Relaxed structures from a DFT study of S at the Σ13 (431)[-111] symmetric tilt grain boundary in fcc Cu

They can include metastable forms and reference structures, such as a clean host or a free molecule. Learned potentials proposed many of the starting structures, and made any amorphous part.

A periodic cell (203 Cu and 1 S atoms), relaxed in r2SCAN with the first 30 atoms held:
204
Lattice="8.2576 5.2632 0 -2.0644 10.5264 0 0 0 24.3957" pbc="T T T"
Cu -0.011 1.46 0
Cu 4.099 2.841 0
Cu 1.796 4.2 0
Cu 4.048 5.269 0
Cu 2.053 6.723 0
Cu -0.03 8.105 0
Cu 6.164 8.105 0
Cu 3.86 9.463 0
Cu -0.081 10.531 0
Cu 6.112 10.532 0
Cu 4.118 11.986 0
Cu 5.925 14.727 0
Cu 0.014 5.767 1.167
Cu 6.208 5.767 1.167
Cu 2.079 11.029 1.167
Cu 2.089 2.034 1.319
Cu 4.154 7.297 1.319
Cu 6.218 12.56 1.319
Cu -0.046 3.351 1.593
Cu 2.018 8.614 1.593
Cu 4.084 13.877 1.593
Cu -0.046 3.351 22.803
Cu 2.018 8.614 22.803
Cu 4.084 13.877 22.803
Cu 2.089 2.034 23.076
Cu 4.154 7.297 23.076
Cu 6.218 12.56 23.076
Cu 0.014 5.767 23.229
Cu 6.208 5.767 23.229
Cu 2.079 11.029 23.229
Cu 4.121 4.699 2.206
Cu -0.007 9.961 2.208
Cu 6.192 9.965 2.211
Cu 0.045 0.898 2.386
Cu 2.108 6.163 2.388
Cu 4.175 11.426 2.389
Cu 6.197 7.601 2.747
Cu 2.07 12.864 2.747
Cu 0.005 7.599 2.75
Cu 2.021 3.759 3.068
Cu 4.087 9.022 3.071
Cu 6.149 14.283 3.066
Cu 6.194 5.149 3.508
Cu 0.008 5.15 3.514
Cu 2.069 10.414 3.512
Cu 2.069 1.337 3.796
Cu 4.133 6.601 3.797
Cu 6.199 11.863 3.801
Cu -0.015 2.732 4.123
Cu 2.052 7.994 4.131
Cu 4.116 13.257 4.13
Cu 4.098 4.137 4.556
Cu -0.027 9.396 4.559
Cu 6.166 9.399 4.563
Cu -0.011 0.302 4.85
Cu 2.061 5.573 4.86
Cu 4.125 10.835 4.862
Cu -0.006 6.985 5.211
Cu 6.181 6.986 5.199
Cu 2.057 12.252 5.204
Cu 2.034 3.141 5.56
Cu 4.101 8.398 5.565
Cu 6.167 13.658 5.559
Cu -0.024 4.546 5.933
Cu 6.164 4.537 5.925
Cu 2.043 9.805 5.929
Cu -0.024 11.242 6.246
Cu 4.107 5.981 6.256
Cu 6.175 11.242 6.261
Cu -0.021 2.129 6.596
Cu 2.053 7.391 6.619
Cu 4.12 12.653 6.615
Cu 4.092 3.54 6.976
Cu -0.034 8.794 6.98
Cu 6.159 8.8 6.981
Cu 2.018 4.965 7.334
Cu 4.097 10.211 7.327
Cu 6.136 15.46 7.316
Cu -0.017 6.401 7.633
Cu 6.168 6.382 7.612
Cu 2.059 11.646 7.617
Cu 2.032 2.557 8.008
Cu 4.1 7.795 8.056
Cu 6.165 13.046 8.059
Cu 6.121 3.909 8.398
Cu -0.065 3.952 8.393
Cu 2.022 9.19 8.391
Cu -0.051 10.6 8.635
Cu 4.064 5.372 8.682
Cu 6.136 10.639 8.69
Cu -0.042 1.489 9.036
Cu 2.057 6.794 9.116
Cu 4.118 12.03 9.104
Cu 4.064 2.922 9.45
Cu 6.153 8.183 9.438
Cu -0.054 8.226 9.481
Cu 1.967 4.458 9.845
Cu 4.062 9.628 9.82
Cu 6.082 14.85 9.799
Cu 6.151 5.821 9.954
Cu -0.05 5.858 9.982
Cu 2.053 11.066 9.988
S 1.913 1.935 10.385
Cu 4.148 7.171 10.587
Cu 6.192 12.414 10.612
Cu -0.068 3.123 10.937
Cu 2.017 8.505 10.881
Cu 4.062 13.695 10.901
Cu 4.127 4.753 11.038
Cu 6.205 9.982 11.038
Cu -0.049 10.124 11.05
Cu 2.133 3.709 12.207
Cu 0.149 5.209 12.164
Cu 6.278 5.219 12.151
Cu 2.36 6.288 12.177
Cu 0.037 7.666 12.171
Cu 4.178 9.021 12.203
Cu 2.228 10.481 12.209
Cu 6.232 14.315 12.19
Cu 6.23 7.642 12.279
Cu 4.442 11.565 12.297
Cu 2.192 12.91 12.398
Cu 0.143 0.956 12.785
Cu 4.149 4.747 13.37
Cu 0.066 9.987 13.388
Cu 6.225 10.016 13.368
Cu 2.066 8.443 13.515
Cu 0.012 3.271 13.582
Cu 4.185 13.78 13.566
Cu 4.188 7.155 13.821
Cu 6.29 12.433 13.813
Cu 2.155 1.909 13.922
Cu 0.045 5.818 14.388
Cu 6.243 5.818 14.383
Cu 2.112 11.084 14.415
Cu 2.06 4.359 14.597
Cu 4.116 9.617 14.585
Cu 6.213 14.879 14.614
Cu 4.17 2.93 14.989
Cu 0.03 8.167 14.98
Cu 6.204 8.183 14.973
Cu 0.061 1.511 15.323
Cu 2.13 6.755 15.296
Cu 4.207 12.025 15.284
Cu 4.158 5.375 15.72
Cu 0.026 10.629 15.739
Cu 6.217 10.631 15.716
Cu 0.018 3.936 16.028
Cu 2.081 9.183 16.003
Cu 4.157 14.46 16.02
Cu 4.155 7.793 16.349
Cu 2.098 2.539 16.387
Cu 6.226 13.055 16.351
Cu 0.043 6.377 16.767
Cu 6.234 6.382 16.767
Cu 2.108 11.649 16.773
Cu 2.09 4.956 17.077
Cu 4.147 10.215 17.064
Cu 6.214 15.478 17.088
Cu 4.152 3.542 17.427
Cu 0.019 8.796 17.424
Cu 6.209 8.798 17.421
Cu 0.032 2.126 17.791
Cu 2.098 7.389 17.779
Cu 4.165 12.651 17.778
Cu 4.159 5.983 18.143
Cu 6.221 11.241 18.137
Cu 0.028 11.244 18.151
Cu 0.023 4.543 18.476
Cu 6.216 4.542 18.473
Cu 2.087 9.806 18.466
Cu 4.141 8.399 18.834
Cu 6.206 13.658 18.84
Cu 2.079 3.14 18.851
Cu 0.03 6.984 19.187
Cu 6.225 6.985 19.19
Cu 2.096 12.25 19.191
Cu 0.031 0.305 19.546
Cu 2.097 5.572 19.538
Cu 4.161 10.832 19.534
Cu 4.137 4.139 19.839
Cu 0.007 9.398 19.837
Cu 6.199 9.399 19.835
Cu 0.016 2.73 20.272
Cu 2.079 7.993 20.263
Cu 4.144 13.255 20.268
Cu 2.097 1.338 20.6
Cu 4.162 6.602 20.596
Cu 6.225 11.861 20.595
Cu 0.029 5.153 20.887
Cu 6.222 5.15 20.887
Cu 2.095 10.414 20.884
Cu 2.04 3.762 21.337
Cu 4.104 9.021 21.327
Cu 6.169 14.284 21.331
Cu 0.019 7.601 21.645
Cu 6.212 7.601 21.645
Cu 2.083 12.867 21.648
Cu 0.057 0.898 22.012
Cu 2.121 6.166 22.007
Cu 4.185 11.425 22.008
Cu 4.137 4.707 22.185
Cu 0.01 9.967 22.184
Cu 6.2 9.966 22.184

A periodic cell (203 Cu and 1 S atoms), relaxed in r2SCAN with the first 30 atoms held:
204
Lattice="8.2576 5.2632 0 -2.0644 10.5264 0 0 0 24.3957" pbc="T T T"
Cu -0.011 1.46 0
Cu 4.099 2.841 0
Cu 1.796 4.2 0
Cu 4.048 5.269 0
Cu 2.053 6.723 0
Cu -0.03 8.105 0
Cu 6.164 8.105 0
Cu 3.86 9.463 0
Cu -0.081 10.531 0
Cu 6.112 10.532 0
Cu 4.118 11.986 0
Cu 5.925 14.727 0
Cu 0.014 5.767 1.167
Cu 6.208 5.767 1.167
Cu 2.079 11.029 1.167
Cu 2.089 2.034 1.319
Cu 4.154 7.297 1.319
Cu 6.218 12.56 1.319
Cu -0.046 3.351 1.593
Cu 2.018 8.614 1.593
Cu 4.084 13.877 1.593
Cu -0.046 3.351 22.803
Cu 2.018 8.614 22.803
Cu 4.084 13.877 22.803
Cu 2.089 2.034 23.076
Cu 4.154 7.297 23.076
Cu 6.218 12.56 23.076
Cu 0.014 5.767 23.229
Cu 6.208 5.767 23.229
Cu 2.079 11.029 23.229
Cu 4.119 4.68 2.205
Cu -0.01 9.941 2.207
Cu 6.183 9.945 2.208
Cu 0.045 0.882 2.385
Cu 2.113 6.142 2.386
Cu 4.177 11.409 2.387
Cu 0.01 7.582 2.758
Cu 6.198 7.582 2.754
Cu 2.072 12.846 2.75
Cu 2.024 3.737 3.081
Cu 4.086 8.997 3.083
Cu 6.152 14.262 3.074
Cu 0.006 5.127 3.513
Cu 6.199 5.123 3.506
Cu 2.072 10.382 3.505
Cu 4.138 6.568 3.803
Cu 0.006 11.836 3.796
Cu 6.206 11.836 3.802
Cu -0.012 2.702 4.126
Cu 2.059 7.953 4.134
Cu 4.122 13.227 4.129
Cu 4.103 4.102 4.56
Cu -0.019 9.362 4.567
Cu 6.167 9.361 4.561
Cu -0.001 0.269 4.859
Cu 2.061 5.53 4.868
Cu 4.131 10.795 4.859
Cu 6.189 6.945 5.204
Cu -0.001 6.953 5.217
Cu 2.063 12.212 5.194
Cu 2.034 3.091 5.575
Cu 4.109 8.347 5.578
Cu 6.176 13.619 5.572
Cu -0.025 4.504 5.929
Cu 6.162 4.498 5.926
Cu 2.059 9.744 5.922
Cu 0 11.203 6.233
Cu 4.105 5.928 6.266
Cu 6.178 11.188 6.26
Cu -0.022 2.089 6.603
Cu 2.057 7.322 6.637
Cu 4.138 12.61 6.606
Cu 4.081 3.484 6.988
Cu -0.031 8.746 7.004
Cu 6.155 8.751 6.988
Cu 2.013 4.88 7.347
Cu 4.095 10.164 7.336
Cu 6.115 15.417 7.312
Cu -0.012 6.335 7.627
Cu 6.179 6.343 7.617
Cu 2.119 11.625 7.578
Cu 2.055 2.442 8.085
Cu 4.121 7.721 8.084
Cu 6.148 12.958 8.068
Cu -0.048 3.834 8.381
Cu 2.054 9.07 8.378
Cu 4.055 14.376 8.378
Cu 4.051 5.31 8.683
S -0.26 10.612 8.732
Cu 6.133 10.57 8.69
Cu -0.026 1.47 9.189
Cu 2.073 6.693 9.178
Cu 4.117 11.975 9.16
Cu 4.089 2.871 9.493
Cu -0.036 8.049 9.497
Cu 6.162 8.13 9.48
Cu 1.972 4.239 9.807
Cu 4.031 9.566 9.801
Cu 6.024 14.759 9.809
Cu -0.051 5.697 9.938
Cu 6.105 5.751 9.933
Cu 1.96 11.002 9.87
Cu 4.15 7.154 10.692
Cu 6.211 12.379 10.694
Cu -0.043 3.198 10.948
Cu 2.016 8.479 10.914
Cu 4.064 13.711 10.928
Cu 2.161 1.9 10.981
Cu 4.043 4.747 11.04
Cu -0.097 9.978 10.992
Cu 6.113 9.98 11.043
Cu 2.077 10.625 12.114
Cu 2.031 3.947 12.25
Cu -0.004 5.339 12.173
Cu 6.219 5.29 12.152
Cu 4.095 9.125 12.215
Cu 6.17 14.364 12.211
Cu 6.194 7.724 12.287
Cu 0.014 7.754 12.265
Cu 2.107 13.047 12.341
Cu 2.274 6.403 12.416
Cu 4.345 11.623 12.436
Cu 0.165 1.086 12.492
Cu -0.016 10.112 13.332
Cu 4.117 4.857 13.385
Cu 6.169 10.087 13.38
Cu 2.042 8.629 13.543
Cu -0.027 3.345 13.561
Cu 4.124 13.858 13.573
Cu 2.121 2.002 13.806
Cu 4.181 7.263 13.841
Cu 6.261 12.501 13.835
Cu 0.033 5.889 14.399
Cu 6.23 5.894 14.378
Cu 2.101 11.157 14.368
Cu 2.041 4.433 14.637
Cu 4.098 9.694 14.614
Cu 6.173 14.956 14.602
Cu 4.133 2.995 14.974
Cu 0.007 8.265 14.954
Cu 6.195 8.253 14.979
Cu 0.057 1.572 15.273
Cu 2.116 6.846 15.269
Cu 4.181 12.094 15.284
Cu 4.142 5.444 15.729
Cu 0.015 10.703 15.699
Cu 6.202 10.698 15.727
Cu -0.001 3.991 16.023
Cu 6.196 3.995 16.018
Cu 2.065 9.262 16.012
Cu 2.08 2.587 16.354
Cu 4.142 7.857 16.36
Cu 6.21 13.118 16.351
Cu 0.031 6.446 16.761
Cu 6.226 6.441 16.76
Cu 2.094 11.703 16.755
Cu 2.073 5.015 17.08
Cu 4.136 10.274 17.078
Cu 6.206 15.538 17.067
Cu 4.133 3.589 17.42
Cu 0.006 8.855 17.411
Cu 6.197 8.852 17.426
Cu 0.023 2.173 17.775
Cu 2.088 7.44 17.772
Cu 4.151 12.7 17.774
Cu 4.15 6.029 18.145
Cu 0.02 11.288 18.132
Cu 6.212 11.292 18.142
Cu 0.012 4.591 18.467
Cu 6.208 4.589 18.464
Cu 2.077 9.852 18.464
Cu 2.067 3.178 18.836
Cu 4.131 8.442 18.841
Cu 6.197 13.705 18.834
Cu 0.025 7.026 19.184
Cu 6.218 7.024 19.187
Cu 2.087 12.287 19.184
Cu 0.027 0.342 19.535
Cu 2.091 5.607 19.539
Cu 4.153 10.87 19.538
Cu 4.128 4.169 19.834
Cu 0 9.433 19.832
Cu 6.193 9.434 19.836
Cu 0.009 2.763 20.264
Cu 2.073 8.025 20.263
Cu 4.138 13.289 20.263
Cu 2.092 1.367 20.59
Cu 4.157 6.63 20.596
Cu 6.221 11.894 20.594
Cu 0.028 5.179 20.881
Cu 6.22 5.177 20.881
Cu 2.091 10.441 20.881
Cu 2.037 3.781 21.336
Cu 4.101 9.044 21.339
Cu 6.165 14.307 21.336
Cu 0.015 7.62 21.65
Cu 6.208 7.62 21.65
Cu 2.08 12.882 21.649
Cu 0.054 0.92 22.002
Cu 2.118 6.183 22.004
Cu 4.183 11.445 22.004
Cu 4.14 4.723 22.18
Cu 0.01 9.989 22.177
Cu 6.206 9.988 22.181

A periodic cell (203 Cu and 1 S atoms), relaxed in r2SCAN with the first 30 atoms held:
204
Lattice="8.2576 5.2632 0 -2.0644 10.5264 0 0 0 24.3957" pbc="T T T"
Cu -0.011 1.46 0
Cu 4.099 2.841 0
Cu 1.796 4.2 0
Cu 4.048 5.269 0
Cu 2.053 6.723 0
Cu -0.03 8.105 0
Cu 6.164 8.105 0
Cu 3.86 9.463 0
Cu -0.081 10.531 0
Cu 6.112 10.532 0
Cu 4.118 11.986 0
Cu 5.925 14.727 0
Cu 0.014 5.767 1.167
Cu 6.208 5.767 1.167
Cu 2.079 11.029 1.167
Cu 2.089 2.034 1.319
Cu 4.154 7.297 1.319
Cu 6.218 12.56 1.319
Cu -0.046 3.351 1.593
Cu 2.018 8.614 1.593
Cu 4.084 13.877 1.593
Cu -0.046 3.351 22.803
Cu 2.018 8.614 22.803
Cu 4.084 13.877 22.803
Cu 2.089 2.034 23.076
Cu 4.154 7.297 23.076
Cu 6.218 12.56 23.076
Cu 0.014 5.767 23.229
Cu 6.208 5.767 23.229
Cu 2.079 11.029 23.229
Cu 4.133 4.708 2.213
Cu 0.003 9.968 2.213
Cu 6.193 9.965 2.211
Cu 0.051 0.9 2.39
Cu 2.116 6.167 2.391
Cu 4.179 11.43 2.393
Cu 0.013 7.602 2.751
Cu 6.205 7.598 2.758
Cu 2.077 12.867 2.751
Cu 2.032 3.762 3.067
Cu 4.095 9.023 3.069
Cu 6.159 14.285 3.069
Cu 0.017 5.151 3.512
Cu 6.211 5.153 3.514
Cu 2.082 10.416 3.513
Cu 2.086 1.341 3.8
Cu 4.15 6.607 3.805
Cu 6.214 11.864 3.801
Cu 0.001 2.731 4.129
Cu 2.067 7.997 4.134
Cu 4.13 13.26 4.135
Cu 4.12 4.141 4.562
Cu -0.01 9.399 4.564
Cu 6.181 9.397 4.561
Cu 0.015 0.308 4.856
Cu 2.078 5.573 4.859
Cu 4.143 10.837 4.861
Cu 0.013 6.986 5.21
Cu 6.205 6.984 5.226
Cu 2.079 12.255 5.21
Cu 2.058 3.141 5.559
Cu 4.12 8.408 5.568
Cu 6.186 13.662 5.564
Cu -0.003 4.541 5.929
Cu 6.195 4.548 5.935
Cu 2.065 9.812 5.935
Cu 4.135 5.987 6.261
Cu 0.007 11.249 6.254
Cu 6.196 11.24 6.256
Cu 0.009 2.125 6.615
Cu 2.074 7.393 6.62
Cu 4.141 12.655 6.629
Cu 4.125 3.546 6.977
Cu -0.005 8.802 6.983
Cu 6.181 8.798 6.983
Cu 2.053 4.959 7.32
Cu 4.12 10.232 7.338
Cu 6.191 15.483 7.315
Cu 0.012 6.384 7.627
Cu 2.083 11.659 7.633
Cu 6.209 6.379 7.672
Cu 2.07 2.538 8.037
Cu 4.124 7.803 8.045
Cu 6.201 13.043 8.043
Cu -0.023 3.918 8.381
Cu 2.051 9.195 8.393
Cu 4.126 14.462 8.395
Cu 4.113 5.379 8.681
Cu -0.001 10.647 8.672
Cu 6.178 10.632 8.683
Cu 0.027 1.496 9.109
Cu 2.085 6.77 9.104
Cu 4.179 12.055 9.147
Cu 4.136 2.938 9.432
Cu -0.001 8.182 9.444
Cu 6.173 8.173 9.447
Cu 6.199 14.855 9.745
Cu 2.003 4.363 9.779
Cu 4.082 9.637 9.804
Cu -0.002 5.814 9.983
Cu 2.083 11.098 9.991
Cu 6.162 5.797 10.059
Cu 2.125 1.931 10.534
Cu 4.125 7.192 10.547
Cu 6.246 12.43 10.606
Cu -0.027 3.248 10.855
Cu 2.04 8.499 10.868
Cu 4.102 13.798 10.889
Cu 4.038 4.76 11.03
Cu 0.03 10.037 11.022
Cu 6.177 10.005 11.032
Cu 0.442 1.13 12.176
Cu 2.039 3.771 12.197
Cu 0.059 5.26 12.205
S 6.622 5.304 12.199
Cu 2.32 6.323 12.165
Cu 0.044 7.681 12.187
Cu 6.203 7.666 12.189
Cu 4.146 9.04 12.196
Cu 2.19 10.508 12.206
Cu 4.404 11.604 12.169
Cu 2.077 12.938 12.189
Cu 6.289 14.32 12.199
Cu 4.024 4.752 13.365
Cu 0.021 10.03 13.377
Cu 6.167 9.998 13.365
Cu -0.033 3.237 13.536
Cu 2.029 8.482 13.518
Cu 4.095 13.785 13.501
Cu 2.115 1.923 13.85
Cu 4.11 7.182 13.834
Cu 6.234 12.421 13.777
Cu 6.145 5.79 14.334
Cu -0.02 5.807 14.422
Cu 2.066 11.091 14.417
Cu 1.99 4.357 14.616
Cu 4.066 9.629 14.588
Cu 6.186 14.845 14.653
Cu 6.161 8.166 14.945
Cu 4.125 2.933 14.96
Cu -0.013 8.175 14.951
Cu 4.166 12.048 15.247
Cu 0.016 1.487 15.283
Cu 2.072 6.763 15.292
Cu 4.101 5.375 15.712
Cu -0.016 10.64 15.725
Cu 6.162 10.626 15.713
Cu -0.036 3.909 16.013
Cu 2.037 9.187 16.003
Cu 4.114 14.456 15.999
Cu 4.114 7.796 16.345
Cu 2.059 2.53 16.354
Cu 6.189 13.036 16.352
Cu 6.2 6.373 16.72
Cu 0 6.377 16.771
Cu 2.071 11.653 16.766
Cu 2.044 4.952 17.076
Cu 4.107 10.225 17.055
Cu 6.18 15.477 17.079
Cu 4.115 3.542 17.418
Cu -0.015 8.796 17.415
Cu 6.17 8.793 17.412
Cu 0.001 2.118 17.778
Cu 2.066 7.387 17.776
Cu 4.131 12.651 17.766
Cu 4.128 5.982 18.132
Cu -0.002 11.243 18.143
Cu 6.186 11.235 18.139
Cu -0.011 4.534 18.466
Cu 6.188 4.544 18.46
Cu 2.056 9.806 18.462
Cu 2.051 3.135 18.836
Cu 4.112 8.403 18.826
Cu 6.179 13.657 18.831
Cu 0.007 6.98 19.186
Cu 6.199 6.979 19.167
Cu 2.072 12.25 19.185
Cu 0.009 0.303 19.538
Cu 2.074 5.569 19.536
Cu 4.136 10.833 19.533
Cu 4.115 4.139 19.834
Cu -0.015 9.396 19.834
Cu 6.175 9.394 19.834
Cu -0.003 2.727 20.265
Cu 2.062 7.993 20.263
Cu 4.127 13.257 20.26
Cu 2.08 1.335 20.596
Cu 4.146 6.603 20.59
Cu 6.21 11.86 20.594
Cu 0.014 5.145 20.884
Cu 6.208 5.15 20.882
Cu 2.078 10.413 20.883
Cu 2.028 3.757 21.326
Cu 4.092 9.022 21.326
Cu 6.157 14.281 21.326
Cu 0.01 7.597 21.643
Cu 6.204 7.597 21.636
Cu 2.074 12.864 21.642
Cu 0.049 0.898 22.006
Cu 2.114 6.162 22.006
Cu 4.178 11.428 22.003
Cu 4.129 4.703 22.183
Cu -0.001 9.961 22.186
Cu 6.193 9.963 22.184

A slab (204 Cu and 1 S atoms), relaxed in r2SCAN with the first 30 atoms held:
205
Lattice="8.2576 5.2632 0 -2.0644 10.5264 0 0 0 36.46" pbc="T T F"
Cu -0.029 3.389 15.951
Cu 2.035 8.652 15.951
Cu 4.101 13.914 15.951
Cu 2.105 2.071 16.213
Cu 4.17 7.334 16.213
Cu 6.234 12.597 16.213
Cu 0.033 5.803 16.358
Cu 6.226 5.803 16.358
Cu 2.098 11.066 16.358
Cu -0.005 1.479 17.526
Cu 4.051 5.285 17.508
Cu 2.059 6.742 17.526
Cu -0.078 10.548 17.508
Cu 6.115 10.548 17.508
Cu 4.125 12.004 17.526
Cu 4.105 2.859 17.551
Cu 1.799 4.215 17.596
Cu -0.025 8.122 17.551
Cu 6.169 8.122 17.551
Cu 3.864 9.479 17.596
Cu 5.928 14.742 17.596
Cu 0.005 5.762 18.693
Cu 6.199 5.762 18.693
Cu 2.071 11.025 18.693
Cu 2.086 2.026 18.859
Cu 4.151 7.29 18.859
Cu 6.215 12.553 18.859
Cu -0.052 3.346 19.14
Cu 2.012 8.609 19.14
Cu 4.077 13.871 19.14
S 4.389 11.518 6.134
Cu 4.159 4.792 6.503
Cu 0.021 10.071 6.502
Cu 6.22 10.1 6.455
Cu 4.11 13.861 6.739
Cu -0.015 3.426 6.796
Cu 2.038 8.628 6.794
Cu 2.054 1.988 7.092
Cu 4.125 7.216 7.095
Cu 6.249 12.543 7.058
Cu 2.092 11.113 7.314
Cu 0.025 5.825 7.406
Cu 6.203 5.777 7.384
Cu 2.062 4.399 7.723
Cu 4.116 9.636 7.7
Cu 6.186 14.928 7.739
Cu 6.187 8.203 8.045
Cu 4.095 2.966 8.098
Cu -0.014 8.215 8.073
Cu -0.009 1.539 8.399
Cu 2.071 6.805 8.418
Cu 4.125 12.067 8.488
Cu 4.128 5.414 8.819
Cu 0.022 10.695 8.801
Cu 6.219 10.662 8.844
Cu 6.204 3.986 9.144
Cu 2.075 9.265 9.148
Cu 0.009 3.986 9.154
Cu 2.06 2.585 9.517
Cu 4.142 7.862 9.493
Cu 6.211 13.11 9.514
Cu 6.217 6.424 9.839
Cu 2.079 11.685 9.848
Cu 0.029 6.432 9.851
Cu 2.08 5.011 10.205
Cu 4.146 10.258 10.216
Cu 6.221 15.542 10.204
Cu 4.14 3.582 10.54
Cu 6.204 8.839 10.534
Cu 0.02 8.858 10.537
Cu 0.014 2.171 10.904
Cu 2.085 7.439 10.908
Cu 4.15 12.696 10.906
Cu 4.155 6.032 11.24
Cu 0.024 11.29 11.253
Cu 6.219 11.289 11.258
Cu 0.022 4.595 11.586
Cu 6.222 4.596 11.582
Cu 2.086 9.859 11.597
Cu 2.075 3.186 11.973
Cu 4.136 8.443 11.974
Cu 6.207 13.715 11.97
Cu 0.031 7.032 12.297
Cu 6.223 7.027 12.296
Cu 2.095 12.292 12.305
Cu 0.038 0.356 12.669
Cu 2.105 5.618 12.669
Cu 4.168 10.877 12.674
Cu 4.146 4.184 12.949
Cu 0.011 9.443 12.959
Cu 6.203 9.441 12.953
Cu 0.017 2.779 13.396
Cu 2.082 8.04 13.4
Cu 4.148 13.305 13.392
Cu 2.106 1.384 13.717
Cu 4.173 6.644 13.715
Cu 6.236 11.912 13.717
Cu 0.045 5.197 14.005
Cu 6.24 5.196 14.009
Cu 2.11 10.459 14.014
Cu 2.053 3.8 14.463
Cu 4.117 9.063 14.47
Cu 6.179 14.328 14.469
Cu 0.03 7.642 14.773
Cu 6.224 7.642 14.772
Cu 2.095 12.906 14.773
Cu 0.074 0.946 15.133
Cu 2.14 6.208 15.134
Cu 4.204 11.474 15.133
Cu 4.162 4.745 15.294
Cu 0.032 10.011 15.296
Cu 6.226 10.011 15.294
Cu 4.114 4.697 19.725
Cu -0.015 9.958 19.724
Cu 6.178 9.958 19.724
Cu 0.039 0.893 19.914
Cu 2.104 6.156 19.915
Cu 4.168 11.42 19.913
Cu 0.001 7.592 20.292
Cu 6.194 7.592 20.291
Cu 2.064 12.856 20.292
Cu 2.02 3.753 20.602
Cu 4.083 9.016 20.601
Cu 6.149 14.279 20.601
Cu 0.002 5.146 21.045
Cu 6.195 5.145 21.045
Cu 2.066 10.409 21.045
Cu 2.07 1.326 21.339
Cu 4.135 6.591 21.341
Cu 6.199 11.853 21.339
Cu -0.012 2.723 21.666
Cu 2.052 7.987 21.667
Cu 4.116 13.25 21.667
Cu 4.107 4.129 22.089
Cu -0.022 9.392 22.088
Cu 6.172 9.392 22.089
Cu 0 0.301 22.385
Cu 2.065 5.564 22.385
Cu 4.129 10.827 22.385
Cu -0.006 6.977 22.758
Cu 6.188 6.977 22.758
Cu 2.058 12.24 22.758
Cu 2.043 3.132 23.089
Cu 4.107 8.396 23.089
Cu 6.172 13.659 23.089
Cu -0.014 4.543 23.465
Cu 6.179 4.543 23.464
Cu 2.051 9.806 23.464
Cu 4.118 5.97 23.801
Cu -0.012 11.233 23.801
Cu 6.182 11.233 23.801
Cu -0.014 2.122 24.143
Cu 2.051 7.385 24.142
Cu 4.115 12.648 24.142
Cu 4.108 3.534 24.515
Cu -0.02 8.798 24.514
Cu 6.173 8.798 24.515
Cu 2.048 4.956 24.848
Cu 4.112 10.22 24.848
Cu 6.176 15.483 24.848
Cu -0.016 6.371 25.208
Cu 6.178 6.371 25.208
Cu 2.049 11.634 25.207
Cu 2.042 2.522 25.556
Cu 4.106 7.786 25.556
Cu 6.171 13.049 25.556
Cu -0.024 3.939 25.914
Cu 6.17 3.939 25.914
Cu 2.041 9.202 25.914
Cu 4.105 5.362 26.257
Cu -0.024 10.626 26.256
Cu 6.17 10.625 26.257
Cu -0.017 1.519 26.605
Cu 2.047 6.781 26.604
Cu 4.111 12.045 26.604
Cu 4.1 2.933 26.952
Cu -0.029 8.196 26.952
Cu 6.165 8.197 26.953
Cu 2.038 4.343 27.289
Cu 4.103 9.607 27.289
Cu 6.167 14.87 27.289
Cu -0.042 5.766 27.641
Cu 6.151 5.766 27.641
Cu 2.022 11.029 27.64
Cu 2.025 1.89 28.056
Cu 4.089 7.153 28.055
Cu 6.154 12.417 28.055
Cu -0.04 3.302 28.392
Cu 2.024 8.565 28.391
Cu 4.088 13.829 28.391
Cu 4.097 4.746 28.735
Cu -0.032 10.009 28.735
Cu 6.161 10.009 28.735
Cu -0.024 0.911 29.057
Cu 2.04 6.174 29.057
Cu 4.104 11.438 29.055
Cu -0.032 7.589 29.363
Cu 6.161 7.589 29.364
Cu 2.033 12.853 29.363
Cu 2.039 3.756 29.655
Cu 4.104 9.02 29.654
Cu 6.168 14.283 29.654
Cu 0.004 5.161 29.959
Cu 6.197 5.161 29.958
Cu 2.068 10.425 29.957
